Relaxed structures from a DFT study of an adlayer of atomic N on Mo/N-terminated β-Mo2N(001)

They can include metastable forms and reference structures, such as a clean host or a free molecule. Learned potentials proposed many of the starting structures, and made any amorphous part.

A slab (Mo72N52), relaxed in rev-vdW-DF2 with the first 72 atoms held:
124
Lattice="12.0037 0 0 -3.0009 9.0027 0 0 0 25" pbc="T T F"
Mo 1.511 1.5 6
Mo 7.512 1.5 6
Mo -1.49 4.501 6
Mo 4.511 4.501 6
Mo 1.51 7.502 6
Mo 7.512 7.502 6
N 0.01 0 6.094
N 6.012 0 6.094
N 3.011 3.001 6.094
N 9.013 3.001 6.094
N 0.01 6.002 6.094
N 6.012 6.002 6.094
Mo 4.511 1.5 6.188
Mo 10.513 1.5 6.188
Mo 1.511 4.501 6.188
Mo 7.512 4.501 6.188
Mo -1.49 7.502 6.188
Mo 4.511 7.502 6.188
Mo 3.011 0 7.997
Mo 9.013 0 7.997
Mo 0.01 3.001 7.997
Mo 6.012 3.001 7.997
Mo 3.011 6.002 7.997
Mo 9.013 6.002 7.997
N 1.511 1.5 8.091
N 7.512 1.5 8.091
N -1.49 4.501 8.091
N 4.511 4.501 8.091
N 1.51 7.502 8.091
N 7.512 7.502 8.091
Mo 0.01 0 8.185
Mo 6.012 0 8.185
Mo 3.011 3.001 8.185
Mo 9.013 3.001 8.185
Mo 0.01 6.002 8.185
Mo 6.012 6.002 8.185
Mo 4.511 1.5 9.993
Mo 10.513 1.5 9.993
Mo 1.511 4.501 9.993
Mo 7.512 4.501 9.993
Mo -1.49 7.502 9.993
Mo 4.511 7.502 9.993
N 3.011 0 10.088
N 9.013 0 10.088
N 0.01 3.001 10.088
N 6.012 3.001 10.088
N 3.011 6.002 10.088
N 9.013 6.002 10.088
Mo 1.511 1.5 10.182
Mo 7.512 1.5 10.182
Mo -1.49 4.501 10.182
Mo 4.511 4.501 10.182
Mo 1.51 7.502 10.182
Mo 7.512 7.502 10.182
Mo 0.01 0 11.99
Mo 6.012 0 11.99
Mo 3.011 3.001 11.99
Mo 9.013 3.001 11.99
Mo 0.01 6.002 11.99
Mo 6.012 6.002 11.99
N 4.511 1.5 12.084
N 10.513 1.5 12.084
N 1.511 4.501 12.084
N 7.512 4.501 12.084
N -1.49 7.502 12.084
N 4.511 7.502 12.084
Mo 3.011 0 12.178
Mo 9.013 0 12.178
Mo 0.01 3.001 12.178
Mo 6.012 3.001 12.178
Mo 3.011 6.002 12.178
Mo 9.013 6.002 12.178
Mo 1.512 1.5 13.974
Mo 7.48 1.539 14.022
Mo 4.554 4.467 14.024
Mo 10.469 4.534 14.023
Mo 1.51 7.502 13.974
Mo 7.546 7.465 14.023
N 0.026 0.005 14.113
Mo 10.513 1.484 14.127
Mo 4.599 1.597 14.123
N 3 2.998 14.114
N 9.028 2.984 14.116
Mo 1.51 4.501 14.126
Mo 7.507 4.507 14.144
N 0.021 6.004 14.114
N 5.995 6.02 14.12
Mo -1.577 7.406 14.123
Mo 4.516 7.516 14.127
N 2.996 8.997 14.113
N 1.513 1.496 16.14
N 7.515 1.509 16.147
Mo 6.015 3.018 16.083
N -1.493 4.49 16.142
N 4.513 4.511 16.144
Mo 9.007 5.986 16.083
N 1.51 7.506 16.14
N 7.51 7.494 16.148
N 4.507 1.507 16.192
N 10.515 1.491 16.201
N 1.511 4.502 16.201
N 7.512 4.501 16.205
N -1.486 7.496 16.192
N 4.511 7.51 16.203
Mo 3.011 0 16.637
Mo 9.012 0.001 16.665
Mo 0.023 2.969 16.662
Mo 2.998 6.034 16.663
Mo 6.007 0.037 16.786
Mo 3.037 3.009 16.786
Mo 8.986 3.025 16.802
Mo -0.019 5.994 16.786
Mo 6.036 5.98 16.803
Mo -2.986 8.967 16.786
N 9.012 0.002 18.322
N 0.027 2.955 18.32
N 2.992 6.048 18.321
N 0.011 9.001 18.292
N 6.006 0.159 18.422
N 3.149 3.016 18.422
N 8.89 3.131 18.436
N 6.129 5.878 18.438
N -0.136 5.988 18.421
N 9.017 8.852 18.422

A slab (Mo72N54), relaxed in rev-vdW-DF2 with the first 72 atoms held:
126
Lattice="12.0037 0 0 -3.0009 9.0027 0 0 0 25" pbc="T T F"
Mo 1.511 1.5 6
Mo 7.512 1.5 6
Mo -1.49 4.501 6
Mo 4.511 4.501 6
Mo 1.51 7.502 6
Mo 7.512 7.502 6
N 0.01 0 6.094
N 6.012 0 6.094
N 3.011 3.001 6.094
N 9.013 3.001 6.094
N 0.01 6.002 6.094
N 6.012 6.002 6.094
Mo 4.511 1.5 6.188
Mo 10.513 1.5 6.188
Mo 1.511 4.501 6.188
Mo 7.512 4.501 6.188
Mo -1.49 7.502 6.188
Mo 4.511 7.502 6.188
Mo 3.011 0 7.997
Mo 9.013 0 7.997
Mo 0.01 3.001 7.997
Mo 6.012 3.001 7.997
Mo 3.011 6.002 7.997
Mo 9.013 6.002 7.997
N 1.511 1.5 8.091
N 7.512 1.5 8.091
N -1.49 4.501 8.091
N 4.511 4.501 8.091
N 1.51 7.502 8.091
N 7.512 7.502 8.091
Mo 0.01 0 8.185
Mo 6.012 0 8.185
Mo 3.011 3.001 8.185
Mo 9.013 3.001 8.185
Mo 0.01 6.002 8.185
Mo 6.012 6.002 8.185
Mo 4.511 1.5 9.993
Mo 10.513 1.5 9.993
Mo 1.511 4.501 9.993
Mo 7.512 4.501 9.993
Mo -1.49 7.502 9.993
Mo 4.511 7.502 9.993
N 3.011 0 10.088
N 9.013 0 10.088
N 0.01 3.001 10.088
N 6.012 3.001 10.088
N 3.011 6.002 10.088
N 9.013 6.002 10.088
Mo 1.511 1.5 10.182
Mo 7.512 1.5 10.182
Mo -1.49 4.501 10.182
Mo 4.511 4.501 10.182
Mo 1.51 7.502 10.182
Mo 7.512 7.502 10.182
Mo 0.01 0 11.99
Mo 6.012 0 11.99
Mo 3.011 3.001 11.99
Mo 9.013 3.001 11.99
Mo 0.01 6.002 11.99
Mo 6.012 6.002 11.99
N 4.511 1.5 12.084
N 10.513 1.5 12.084
N 1.511 4.501 12.084
N 7.512 4.501 12.084
N -1.49 7.502 12.084
N 4.511 7.502 12.084
Mo 3.011 0 12.178
Mo 9.013 0 12.178
Mo 0.01 3.001 12.178
Mo 6.012 3.001 12.178
Mo 3.011 6.002 12.178
Mo 9.013 6.002 12.178
Mo 1.511 1.5 13.976
Mo 7.513 1.5 13.976
Mo -1.49 4.501 13.976
Mo 4.512 4.501 13.976
Mo 1.511 7.502 13.976
Mo 7.513 7.502 13.976
N 0.009 0.001 14.113
N 6.011 0.001 14.112
Mo 4.511 1.501 14.122
Mo 10.512 1.501 14.122
N 3.01 3.001 14.113
N 9.012 3.002 14.113
Mo 1.51 4.502 14.122
Mo 7.512 4.501 14.122
N 0.009 6.002 14.113
N 6.011 6.002 14.113
Mo -1.491 7.503 14.122
Mo 4.511 7.503 14.122
N 1.511 1.5 16.135
N 7.513 1.5 16.136
N -1.49 4.501 16.135
N 4.512 4.501 16.136
N 1.511 7.502 16.136
N 7.512 7.502 16.136
N 4.512 1.5 16.189
N 10.513 1.5 16.189
N 1.511 4.501 16.189
N 7.512 4.501 16.189
N -1.491 7.502 16.189
N 4.511 7.502 16.189
Mo 9.013 -0.001 16.649
Mo 0.011 3.001 16.648
Mo 6.013 3.001 16.649
Mo 3.011 6.001 16.648
Mo 9.013 6.001 16.648
Mo 0.01 9.002 16.648
Mo 0.01 0 16.785
Mo 6.012 0 16.785
Mo 3.012 3 16.785
Mo 9.014 3.001 16.785
Mo 0.01 6.001 16.784
Mo 6.012 6.002 16.785
N 0.012 3 18.305
N 6.014 3 18.305
N 3.011 6 18.305
N 9.013 6 18.305
N 0.011 9.001 18.305
N 6.012 9.001 18.305
N 0.01 0 18.424
N 3.013 2.999 18.424
N 9.014 3.001 18.424
N 0.009 6.001 18.423
N 6.011 6.002 18.424
N 3.011 9.002 18.424

A slab (Mo72N54), relaxed in rev-vdW-DF2 with the first 72 atoms held:
126
Lattice="12.0037 0 0 -3.0009 9.0027 0 0 0 25" pbc="T T F"
Mo 1.511 1.5 6
Mo 7.512 1.5 6
Mo -1.49 4.501 6
Mo 4.511 4.501 6
Mo 1.51 7.502 6
Mo 7.512 7.502 6
N 0.01 0 6.094
N 6.012 0 6.094
N 3.011 3.001 6.094
N 9.013 3.001 6.094
N 0.01 6.002 6.094
N 6.012 6.002 6.094
Mo 4.511 1.5 6.188
Mo 10.513 1.5 6.188
Mo 1.511 4.501 6.188
Mo 7.512 4.501 6.188
Mo -1.49 7.502 6.188
Mo 4.511 7.502 6.188
Mo 3.011 0 7.997
Mo 9.013 0 7.997
Mo 0.01 3.001 7.997
Mo 6.012 3.001 7.997
Mo 3.011 6.002 7.997
Mo 9.013 6.002 7.997
N 1.511 1.5 8.091
N 7.512 1.5 8.091
N -1.49 4.501 8.091
N 4.511 4.501 8.091
N 1.51 7.502 8.091
N 7.512 7.502 8.091
Mo 0.01 0 8.185
Mo 6.012 0 8.185
Mo 3.011 3.001 8.185
Mo 9.013 3.001 8.185
Mo 0.01 6.002 8.185
Mo 6.012 6.002 8.185
Mo 4.511 1.5 9.993
Mo 10.513 1.5 9.993
Mo 1.511 4.501 9.993
Mo 7.512 4.501 9.993
Mo -1.49 7.502 9.993
Mo 4.511 7.502 9.993
N 3.011 0 10.088
N 9.013 0 10.088
N 0.01 3.001 10.088
N 6.012 3.001 10.088
N 3.011 6.002 10.088
N 9.013 6.002 10.088
Mo 1.511 1.5 10.182
Mo 7.512 1.5 10.182
Mo -1.49 4.501 10.182
Mo 4.511 4.501 10.182
Mo 1.51 7.502 10.182
Mo 7.512 7.502 10.182
Mo 0.01 0 11.99
Mo 6.012 0 11.99
Mo 3.011 3.001 11.99
Mo 9.013 3.001 11.99
Mo 0.01 6.002 11.99
Mo 6.012 6.002 11.99
N 4.511 1.5 12.084
N 10.513 1.5 12.084
N 1.511 4.501 12.084
N 7.512 4.501 12.084
N -1.49 7.502 12.084
N 4.511 7.502 12.084
Mo 3.011 0 12.178
Mo 9.013 0 12.178
Mo 0.01 3.001 12.178
Mo 6.012 3.001 12.178
Mo 3.011 6.002 12.178
Mo 9.013 6.002 12.178
Mo -1.496 4.516 13.947
Mo 1.51 1.502 13.978
Mo 7.515 1.514 13.966
Mo 4.514 4.501 13.964
Mo 7.526 7.449 14.015
Mo 1.5 7.505 13.963
N 0.002 0.003 14.149
N 6.005 0.011 14.113
Mo 4.523 1.508 14.112
Mo 10.532 1.471 14.139
N 3.013 2.994 14.105
N 9.026 2.975 14.113
Mo 1.52 4.497 14.118
Mo 7.615 4.561 14.131
N 0.019 6.009 14.092
N 5.993 5.99 14.092
Mo 4.493 7.529 14.12
Mo -1.597 7.456 14.161
N 7.488 1.547 16.147
N 1.553 1.562 16.148
N -1.469 4.523 16.105
N 4.472 4.484 16.135
Mo 9.068 5.905 16.101
N 1.513 7.523 16.128
N 4.535 1.534 16.177
N 10.542 1.487 16.228
N 1.501 4.535 16.172
N 7.479 4.54 16.192
N 7.203 7.45 16.164
N 4.476 7.537 16.194
N -1.389 7.553 16.184
Mo 3.07 0.036 16.626
Mo 0.033 3.027 16.617
Mo 6.019 3.027 16.648
Mo 2.984 6.017 16.645
Mo 8.947 0.12 16.668
Mo 6.012 0.008 16.797
Mo 3.016 3.027 16.78
Mo 9.015 3.045 16.78
Mo 5.839 5.958 16.834
Mo 0.002 6.054 16.791
Mo 0.217 0.186 17.102
N 8.25 7.367 17.055
N 3.113 0.028 18.288
N 9.029 0.084 18.325
N 6.01 3.015 18.305
N 0.036 3.081 18.279
N 2.932 6.022 18.305
N 6.029 0.006 18.436
N 3.019 3.025 18.421
N 9.036 3.191 18.413
N -0.121 6.053 18.426
N 5.931 6.019 18.472
N 0.34 0.293 18.73

A slab (Mo72N55), relaxed in rev-vdW-DF2 with the first 72 atoms held:
127
Lattice="12.0037 0 0 -3.0009 9.0027 0 0 0 25" pbc="T T F"
Mo 1.511 1.5 6
Mo 7.512 1.5 6
Mo -1.49 4.501 6
Mo 4.511 4.501 6
Mo 1.51 7.502 6
Mo 7.512 7.502 6
N 0.01 0 6.094
N 6.012 0 6.094
N 3.011 3.001 6.094
N 9.013 3.001 6.094
N 0.01 6.002 6.094
N 6.012 6.002 6.094
Mo 4.511 1.5 6.188
Mo 10.513 1.5 6.188
Mo 1.511 4.501 6.188
Mo 7.512 4.501 6.188
Mo -1.49 7.502 6.188
Mo 4.511 7.502 6.188
Mo 3.011 0 7.997
Mo 9.013 0 7.997
Mo 0.01 3.001 7.997
Mo 6.012 3.001 7.997
Mo 3.011 6.002 7.997
Mo 9.013 6.002 7.997
N 1.511 1.5 8.091
N 7.512 1.5 8.091
N -1.49 4.501 8.091
N 4.511 4.501 8.091
N 1.51 7.502 8.091
N 7.512 7.502 8.091
Mo 0.01 0 8.185
Mo 6.012 0 8.185
Mo 3.011 3.001 8.185
Mo 9.013 3.001 8.185
Mo 0.01 6.002 8.185
Mo 6.012 6.002 8.185
Mo 4.511 1.5 9.993
Mo 10.513 1.5 9.993
Mo 1.511 4.501 9.993
Mo 7.512 4.501 9.993
Mo -1.49 7.502 9.993
Mo 4.511 7.502 9.993
N 3.011 0 10.088
N 9.013 0 10.088
N 0.01 3.001 10.088
N 6.012 3.001 10.088
N 3.011 6.002 10.088
N 9.013 6.002 10.088
Mo 1.511 1.5 10.182
Mo 7.512 1.5 10.182
Mo -1.49 4.501 10.182
Mo 4.511 4.501 10.182
Mo 1.51 7.502 10.182
Mo 7.512 7.502 10.182
Mo 0.01 0 11.99
Mo 6.012 0 11.99
Mo 3.011 3.001 11.99
Mo 9.013 3.001 11.99
Mo 0.01 6.002 11.99
Mo 6.012 6.002 11.99
N 4.511 1.5 12.084
N 10.513 1.5 12.084
N 1.511 4.501 12.084
N 7.512 4.501 12.084
N -1.49 7.502 12.084
N 4.511 7.502 12.084
Mo 3.011 0 12.178
Mo 9.013 0 12.178
Mo 0.01 3.001 12.178
Mo 6.012 3.001 12.178
Mo 3.011 6.002 12.178
Mo 9.013 6.002 12.178
Mo 7.566 1.502 13.911
Mo 1.513 1.499 13.966
Mo -1.491 4.511 13.96
Mo 4.495 4.503 13.973
Mo 1.5 7.503 13.983
Mo 7.51 7.481 13.953
N 6.021 0.028 14.148
Mo 10.545 1.485 14.116
N 3.004 2.998 14.104
N 9.036 3.015 14.075
Mo 1.488 4.497 14.117
Mo 7.472 4.462 14.137
N 0.007 6.012 14.103
N 5.993 6.008 14.11
Mo -1.508 7.5 14.117
Mo 4.464 7.524 14.136
N -2.989 8.992 14.11
Mo 4.54 1.501 14.16
N 7.926 1.448 15.958
N 1.479 1.494 16.126
N -1.493 4.513 16.135
N 4.426 4.537 16.137
N 7.537 7.443 16.125
N 1.426 7.462 16.132
N 4.409 1.519 16.227
N 10.554 1.462 16.182
N 7.457 4.432 16.207
N 1.46 4.494 16.173
N -1.523 7.478 16.177
N 4.462 7.529 16.212
Mo 2.959 5.996 16.613
Mo 8.982 5.971 16.64
Mo -0.035 8.992 16.628
Mo -0.028 2.993 16.651
Mo 5.971 5.989 16.741
Mo 6.118 8.867 16.669
N 6.951 1.48 16.843
Mo 2.917 3.004 16.787
Mo 9.099 3.051 16.774
Mo -0.033 5.99 16.786
Mo -2.979 8.986 16.8
Mo 5.799 3.121 16.958
Mo 2.81 8.836 17.087
N -0.025 2.987 18.309
N 2.956 5.997 18.278
N 8.97 5.974 18.298
N -0.079 8.998 18.291
N 6.059 8.975 18.323
N 2.845 2.983 18.427
N 9.021 2.954 18.414
N -0.029 5.998 18.426
N 5.964 5.991 18.386
N -2.974 8.997 18.439
N 5.691 3.117 18.605
N 2.748 8.834 18.726

A slab (Mo72N55), relaxed in rev-vdW-DF2 with the first 72 atoms held:
127
Lattice="12.0037 0 0 -3.0009 9.0027 0 0 0 25" pbc="T T F"
Mo 1.511 1.5 6
Mo 7.512 1.5 6
Mo -1.49 4.501 6
Mo 4.511 4.501 6
Mo 1.51 7.502 6
Mo 7.512 7.502 6
N 0.01 0 6.094
N 6.012 0 6.094
N 3.011 3.001 6.094
N 9.013 3.001 6.094
N 0.01 6.002 6.094
N 6.012 6.002 6.094
Mo 4.511 1.5 6.188
Mo 10.513 1.5 6.188
Mo 1.511 4.501 6.188
Mo 7.512 4.501 6.188
Mo -1.49 7.502 6.188
Mo 4.511 7.502 6.188
Mo 3.011 0 7.997
Mo 9.013 0 7.997
Mo 0.01 3.001 7.997
Mo 6.012 3.001 7.997
Mo 3.011 6.002 7.997
Mo 9.013 6.002 7.997
N 1.511 1.5 8.091
N 7.512 1.5 8.091
N -1.49 4.501 8.091
N 4.511 4.501 8.091
N 1.51 7.502 8.091
N 7.512 7.502 8.091
Mo 0.01 0 8.185
Mo 6.012 0 8.185
Mo 3.011 3.001 8.185
Mo 9.013 3.001 8.185
Mo 0.01 6.002 8.185
Mo 6.012 6.002 8.185
Mo 4.511 1.5 9.993
Mo 10.513 1.5 9.993
Mo 1.511 4.501 9.993
Mo 7.512 4.501 9.993
Mo -1.49 7.502 9.993
Mo 4.511 7.502 9.993
N 3.011 0 10.088
N 9.013 0 10.088
N 0.01 3.001 10.088
N 6.012 3.001 10.088
N 3.011 6.002 10.088
N 9.013 6.002 10.088
Mo 1.511 1.5 10.182
Mo 7.512 1.5 10.182
Mo -1.49 4.501 10.182
Mo 4.511 4.501 10.182
Mo 1.51 7.502 10.182
Mo 7.512 7.502 10.182
Mo 0.01 0 11.99
Mo 6.012 0 11.99
Mo 3.011 3.001 11.99
Mo 9.013 3.001 11.99
Mo 0.01 6.002 11.99
Mo 6.012 6.002 11.99
N 4.511 1.5 12.084
N 10.513 1.5 12.084
N 1.511 4.501 12.084
N 7.512 4.501 12.084
N -1.49 7.502 12.084
N 4.511 7.502 12.084
Mo 3.011 0 12.178
Mo 9.013 0 12.178
Mo 0.01 3.001 12.178
Mo 6.012 3.001 12.178
Mo 3.011 6.002 12.178
Mo 9.013 6.002 12.178
Mo 1.511 1.5 13.971
Mo -1.473 4.51 13.967
Mo 4.494 4.52 13.966
Mo 1.493 7.494 13.967
Mo 7.53 7.484 13.966
Mo 4.499 1.496 14.127
Mo 7.512 1.5 14.085
Mo 10.525 1.506 14.127
N 3.005 3.005 14.106
N 9.04 3.022 14.087
Mo 1.508 4.502 14.121
Mo 7.514 4.469 14.143
N 0.009 6.002 14.097
N 6.011 6.002 14.118
Mo -1.488 7.502 14.121
Mo 4.509 7.535 14.143
N -2.986 8.999 14.106
N 2.983 8.983 14.087
N 1.51 1.501 16.131
N 6.855 1.502 16.101
N 8.169 1.499 16.101
N -1.418 4.55 16.129
N 4.427 4.577 16.133
N 7.596 7.427 16.133
N 1.438 7.454 16.129
N 4.399 1.543 16.216
N 10.626 1.458 16.216
N 7.519 4.415 16.207
N 1.511 4.528 16.172
N -1.491 7.476 16.172
N 4.505 7.589 16.207
Mo 0.032 3.011 16.644
Mo 9.027 5.953 16.639
Mo 2.997 6.051 16.639
Mo -0.013 8.993 16.644
Mo 6.012 6.002 16.747
Mo 2.942 3.017 16.808
Mo 5.822 3.142 16.771
Mo 0.01 6.002 16.796
Mo 6.201 8.862 16.771
Mo -2.923 8.987 16.808
Mo 9.239 3.069 16.899
Mo 2.785 8.934 16.899
N 0.021 3.01 18.308
N 3.008 6.028 18.298
N 9.016 5.976 18.298
N -0.001 8.994 18.308
N 2.946 3.008 18.449
N 5.953 3.041 18.416
N 0.01 6.002 18.437
N 6.012 6.002 18.389
N -2.926 8.996 18.449
N 6.071 8.963 18.416
N 5.993 0.037 18.523
N 9.032 2.964 18.523

A slab (Mo72N55), relaxed in rev-vdW-DF2 with the first 72 atoms held:
127
Lattice="12.0037 0 0 -3.0009 9.0027 0 0 0 25" pbc="T T F"
Mo 1.511 1.5 6
Mo 7.512 1.5 6
Mo -1.49 4.501 6
Mo 4.511 4.501 6
Mo 1.51 7.502 6
Mo 7.512 7.502 6
N 0.01 0 6.094
N 6.012 0 6.094
N 3.011 3.001 6.094
N 9.013 3.001 6.094
N 0.01 6.002 6.094
N 6.012 6.002 6.094
Mo 4.511 1.5 6.188
Mo 10.513 1.5 6.188
Mo 1.511 4.501 6.188
Mo 7.512 4.501 6.188
Mo -1.49 7.502 6.188
Mo 4.511 7.502 6.188
Mo 3.011 0 7.997
Mo 9.013 0 7.997
Mo 0.01 3.001 7.997
Mo 6.012 3.001 7.997
Mo 3.011 6.002 7.997
Mo 9.013 6.002 7.997
N 1.511 1.5 8.091
N 7.512 1.5 8.091
N -1.49 4.501 8.091
N 4.511 4.501 8.091
N 1.51 7.502 8.091
N 7.512 7.502 8.091
Mo 0.01 0 8.185
Mo 6.012 0 8.185
Mo 3.011 3.001 8.185
Mo 9.013 3.001 8.185
Mo 0.01 6.002 8.185
Mo 6.012 6.002 8.185
Mo 4.511 1.5 9.993
Mo 10.513 1.5 9.993
Mo 1.511 4.501 9.993
Mo 7.512 4.501 9.993
Mo -1.49 7.502 9.993
Mo 4.511 7.502 9.993
N 3.011 0 10.088
N 9.013 0 10.088
N 0.01 3.001 10.088
N 6.012 3.001 10.088
N 3.011 6.002 10.088
N 9.013 6.002 10.088
Mo 1.511 1.5 10.182
Mo 7.512 1.5 10.182
Mo -1.49 4.501 10.182
Mo 4.511 4.501 10.182
Mo 1.51 7.502 10.182
Mo 7.512 7.502 10.182
Mo 0.01 0 11.99
Mo 6.012 0 11.99
Mo 3.011 3.001 11.99
Mo 9.013 3.001 11.99
Mo 0.01 6.002 11.99
Mo 6.012 6.002 11.99
N 4.511 1.5 12.084
N 10.513 1.5 12.084
N 1.511 4.501 12.084
N 7.512 4.501 12.084
N -1.49 7.502 12.084
N 4.511 7.502 12.084
Mo 3.011 0 12.178
Mo 9.013 0 12.178
Mo 0.01 3.001 12.178
Mo 6.012 3.001 12.178
Mo 3.011 6.002 12.178
Mo 9.013 6.002 12.178
Mo 1.504 1.455 13.912
Mo 7.514 1.506 13.963
Mo -1.487 4.512 13.979
Mo 4.512 4.509 13.985
Mo 1.525 7.499 13.952
Mo 7.501 7.503 13.959
N 6.006 0.014 14.105
Mo 4.51 1.54 14.138
Mo 10.539 1.542 14.134
N 2.996 2.982 14.146
N 9.012 3.01 14.112
Mo 7.516 4.513 14.117
N 0.027 5.995 14.106
N 6.001 6.002 14.101
Mo -1.485 7.485 14.117
Mo 4.52 7.525 14.119
N 8.991 8.985 14.077
Mo 1.522 4.46 14.168
N 1.562 1.108 15.953
N 7.52 1.521 16.118
N 4.56 4.578 16.133
N 10.472 4.559 16.145
N 1.568 7.505 16.119
N 7.495 7.508 16.132
N 4.521 1.526 16.209
N 10.546 1.567 16.216
N 7.516 4.537 16.173
N 1.519 4.574 16.215
N -1.481 7.487 16.171
N 4.543 7.544 16.169
Mo 9.042 0.037 16.637
Mo 6.029 3.036 16.61
Mo 3.03 6.062 16.631
Mo 9.012 6.026 16.656
Mo 0.144 8.92 16.665
Mo 6.058 0.043 16.785
Mo 8.977 3.022 16.767
Mo 0.019 6.047 16.776
Mo 6.028 6.04 16.784
Mo 8.942 8.942 16.765
N 1.545 2.068 16.86
Mo -0.132 3.17 16.967
Mo 3.204 3.182 17.09
N 9.048 0.031 18.295
N 5.99 3.051 18.275
N 9.028 5.993 18.313
N 3.018 6.126 18.291
N 0.057 8.993 18.32
N 6.071 0.068 18.424
N 8.952 3.019 18.41
N 6.018 6.036 18.424
N 0.027 6.092 18.418
N -2.945 8.975 18.406
N -0.168 3.264 18.613
N 3.17 3.301 18.726

A slab (Mo72N55), relaxed in rev-vdW-DF2 with the first 72 atoms held:
127
Lattice="12.0037 0 0 -3.0009 9.0027 0 0 0 25" pbc="T T F"
Mo 1.511 1.5 6
Mo 7.512 1.5 6
Mo -1.49 4.501 6
Mo 4.511 4.501 6
Mo 1.51 7.502 6
Mo 7.512 7.502 6
N 0.01 0 6.094
N 6.012 0 6.094
N 3.011 3.001 6.094
N 9.013 3.001 6.094
N 0.01 6.002 6.094
N 6.012 6.002 6.094
Mo 4.511 1.5 6.188
Mo 10.513 1.5 6.188
Mo 1.511 4.501 6.188
Mo 7.512 4.501 6.188
Mo -1.49 7.502 6.188
Mo 4.511 7.502 6.188
Mo 3.011 0 7.997
Mo 9.013 0 7.997
Mo 0.01 3.001 7.997
Mo 6.012 3.001 7.997
Mo 3.011 6.002 7.997
Mo 9.013 6.002 7.997
N 1.511 1.5 8.091
N 7.512 1.5 8.091
N -1.49 4.501 8.091
N 4.511 4.501 8.091
N 1.51 7.502 8.091
N 7.512 7.502 8.091
Mo 0.01 0 8.185
Mo 6.012 0 8.185
Mo 3.011 3.001 8.185
Mo 9.013 3.001 8.185
Mo 0.01 6.002 8.185
Mo 6.012 6.002 8.185
Mo 4.511 1.5 9.993
Mo 10.513 1.5 9.993
Mo 1.511 4.501 9.993
Mo 7.512 4.501 9.993
Mo -1.49 7.502 9.993
Mo 4.511 7.502 9.993
N 3.011 0 10.088
N 9.013 0 10.088
N 0.01 3.001 10.088
N 6.012 3.001 10.088
N 3.011 6.002 10.088
N 9.013 6.002 10.088
Mo 1.511 1.5 10.182
Mo 7.512 1.5 10.182
Mo -1.49 4.501 10.182
Mo 4.511 4.501 10.182
Mo 1.51 7.502 10.182
Mo 7.512 7.502 10.182
Mo 0.01 0 11.99
Mo 6.012 0 11.99
Mo 3.011 3.001 11.99
Mo 9.013 3.001 11.99
Mo 0.01 6.002 11.99
Mo 6.012 6.002 11.99
N 4.511 1.5 12.084
N 10.513 1.5 12.084
N 1.511 4.501 12.084
N 7.512 4.501 12.084
N -1.49 7.502 12.084
N 4.511 7.502 12.084
Mo 3.011 0 12.178
Mo 9.013 0 12.178
Mo 0.01 3.001 12.178
Mo 6.012 3.001 12.178
Mo 3.011 6.002 12.178
Mo 9.013 6.002 12.178
Mo 1.51 1.5 13.881
Mo 7.512 1.501 13.97
Mo -1.488 4.51 13.989
Mo 4.525 4.515 13.976
Mo 1.508 7.494 13.989
Mo 7.498 7.489 13.976
N 6.004 0.008 14.116
Mo 4.492 1.528 14.135
Mo 10.531 1.474 14.135
N 3.045 3.034 14.091
N 9.019 2.994 14.116
Mo 1.538 4.475 14.143
Mo 7.516 4.498 14.125
N 0.009 6.003 14.123
N 6.011 6.003 14.111
Mo -1.52 7.53 14.143
Mo 4.506 7.507 14.124
N 8.978 8.971 14.091
N 1.51 1.501 15.648
N 7.511 1.501 16.127
N 1.508 4.443 16.249
N 4.521 4.522 16.165
N 7.51 4.497 16.177
N 10.498 4.513 16.166
N 1.524 7.492 16.167
N 4.512 7.507 16.177
N 7.501 7.483 16.164
N -1.489 7.562 16.25
N 4.461 1.495 16.259
N 10.562 1.507 16.258
Mo 9.03 0.004 16.639
Mo 5.993 2.998 16.639
Mo 3.006 6.004 16.649
Mo 9.016 6 16.649
Mo 6.031 0.021 16.781
Mo 8.992 2.981 16.781
Mo 0.009 6.002 16.768
Mo 6.011 6.002 16.792
N 1.51 1.501 16.946
Mo -0.097 3.083 16.926
Mo 0.115 8.921 16.929
Mo 3.103 3.085 17.013
Mo 8.919 8.919 17.012
N 6.039 3.006 18.298
N 9.016 5.948 18.307
N 3.006 6.056 18.307
N 5.983 8.999 18.298
N 6.098 0.019 18.421
N 8.925 2.983 18.421
N 0.009 6.002 18.412
N 6.011 6.003 18.431
N -0.203 3.166 18.566
N 3.187 3.191 18.642
N 0.222 8.839 18.57
N 8.835 8.814 18.641
